Relaxed structures: Ag2HfWO6

In Ag2HfWO6, every Hf atom was replaced by Ti, Zr or Sn. Each began in the structure of Ag2HfWO6, and the atoms and the lattice relaxed within its symmetry.

Ag2TiWO6 (R3), relaxed in HSE06 (VASP):
{"group": "R3", "cell": {"a": 5.215, "c": 16.681}, "sites": [["Ag", "3a", 0, 0, 0.0097], ["Ag", "3a", 0, 0, 0.7274], ["O", "9b", 0.0132, 0.612, 0.8016], ["O", "9b", 0.0576, 0.3344, 0.2656], ["Ti", "3a", 0, 0, 0.5189], ["W", "3a", 0, 0, 0.2121]]}

Ag2TiWO6 (R3), relaxed in PBEsol (Quantum ESPRESSO):
{"group": "R3", "cell": {"a": 5.186, "c": 16.237}, "sites": [["Ag", "3a", 0, 0, 0.0096], ["Ag", "3a", 0, 0, 0.7254], ["O", "9b", 0.0141, 0.6201, 0.7999], ["O", "9b", 0.0539, 0.3379, 0.2679], ["Ti", "3a", 0, 0, 0.5185], ["W", "3a", 0, 0, 0.2126]]}

Ag2TiWO6 (R3), relaxed in r2SCAN (VASP):
{"group": "R3", "cell": {"a": 5.217, "c": 16.436}, "sites": [["Ag", "3a", 0, 0, 0.0099], ["Ag", "3a", 0, 0, 0.7254], ["O", "9b", 0.0141, 0.6171, 0.8005], ["O", "9b", 0.0557, 0.3362, 0.2672], ["Ti", "3a", 0, 0, 0.5187], ["W", "3a", 0, 0, 0.2126]]}

Ag2ZrWO6 (R3), unstable to distortion according to a learned potential, relaxed in PBEsol (Quantum ESPRESSO) (doubtful: two programs disagree under PBEsol):
{"group": "R3", "cell": {"a": 5.397, "c": 15.893}, "sites": [["Ag", "3a", 0, 0, 0.0038], ["Ag", "3a", 0, 0, 0.7287], ["O", "9b", 0.0091, 0.3935, 0.9371], ["O", "9b", 0.0297, 0.7294, 0.1318], ["W", "3a", 0, 0, 0.2114], ["Zr", "3a", 0, 0, 0.519]]}

Ag2ZrWO6 (R3), unstable to distortion according to a learned potential, relaxed in r2SCAN (VASP) (doubtful: two programs disagree under PBEsol):
{"group": "R3", "cell": {"a": 5.43, "c": 16.099}, "sites": [["Ag", "3a", 0, 0, 0.2713], ["Ag", "3a", 0, 0, 0.9957], ["O", "9b", 0.0643, 0.3437, 0.3969], ["O", "9b", 0.0657, 0.699, 0.5342], ["W", "3a", 0, 0, 0.7884], ["Zr", "3a", 0, 0, 0.4814]]}

Ag2SnWO6 (R3), unstable to distortion according to a learned potential, relaxed in PBEsol (Quantum ESPRESSO):
{"group": "R3", "cell": {"a": 5.391, "c": 15.951}, "sites": [["Ag", "3a", 0, 0, 0.0037], ["Ag", "3a", 0, 0, 0.7322], ["O", "9b", 0.0057, 0.3939, 0.9365], ["O", "9b", 0.0317, 0.6295, 0.7972], ["Sn", "3a", 0, 0, 0.5219], ["W", "3a", 0, 0, 0.2109]]}

Ag2SnWO6 (R3), unstable to distortion according to a learned potential, relaxed in r2SCAN (VASP):
{"group": "R3", "cell": {"a": 5.403, "c": 16.216}, "sites": [["Ag", "3a", 0, 0, 0.2687], ["Ag", "3a", 0, 0, 0.9955], ["O", "9b", 0.0633, 0.3396, 0.3981], ["O", "9b", 0.0699, 0.7068, 0.5349], ["Sn", "3a", 0, 0, 0.4771], ["W", "3a", 0, 0, 0.7901]]}

Ag2TiWO6 (R3), held on the lattice of Ag2HfWO6, relaxed in HSE06 (VASP):
{"group": "R3", "cell": {"a": 5.393, "c": 16.519}, "sites": [["Ag", "3a", 0, 0, 0.0068], ["Ag", "3a", 0, 0, 0.7335], ["O", "9b", 0.0058, 0.3992, 0.9321], ["O", "9b", 0.0112, 0.6019, 0.8011], ["Ti", "3a", 0, 0, 0.5172], ["W", "3a", 0, 0, 0.2127]]}

Ag2TiWO6 (R3), held on the lattice of Ag2HfWO6, relaxed in PBEsol (Quantum ESPRESSO):
{"group": "R3", "cell": {"a": 5.378, "c": 15.986}, "sites": [["Ag", "3a", 0, 0, 0.2693], ["Ag", "3a", 0, 0, 0.9942], ["O", "9b", 0.0595, 0.3355, 0.3985], ["O", "9b", 0.0695, 0.7237, 0.5339], ["Ti", "3a", 0, 0, 0.4828], ["W", "3a", 0, 0, 0.7867]]}

Ag2TiWO6 (R3), held on the lattice of Ag2HfWO6, relaxed in r2SCAN (VASP):
{"group": "R3", "cell": {"a": 5.389, "c": 16.227}, "sites": [["Ag", "3a", 0, 0, 0.2697], ["Ag", "3a", 0, 0, 0.9936], ["O", "9b", 0.0624, 0.3365, 0.3992], ["O", "9b", 0.0718, 0.7259, 0.5333], ["Ti", "3a", 0, 0, 0.4826], ["W", "3a", 0, 0, 0.7869]]}
